Relaxed crystal structures

Mg2ZnAs2 (Ibca), relaxed in r2SCAN+rVV10:
{"group": "Ibca", "cell": {"a": 12.275, "b": 12.261, "c": 11.777}, "sites": [["Zn", "16f", 0.382, 0.1387, 0.3763], ["Mg", "16f", 0.3805, 0.3836, 0.1448], ["Mg", "16f", 0.1441, 0.3775, 0.3916], ["As", "8b", 0.25, 0.25, 0.25], ["As", "8c", 0.9758, 0, 0.25], ["As", "8d", 0.25, 0.9744, 0], ["As", "8e", 0, 0.25, 0.9962]]}

Ba3As4 (Fdd2), relaxed in r2SCAN+rVV10:
{"group": "Fdd2", "cell": {"a": 15.42, "b": 18.822, "c": 6.31}, "sites": [["Ba", "8a", 0, 0, 0], ["Ba", "16b", -0.001, 0.1675, 0.4906], ["As", "16b", 0.0901, 0.3287, 0.498], ["As", "16b", 0.083, 0.5002, -0.0033]]}
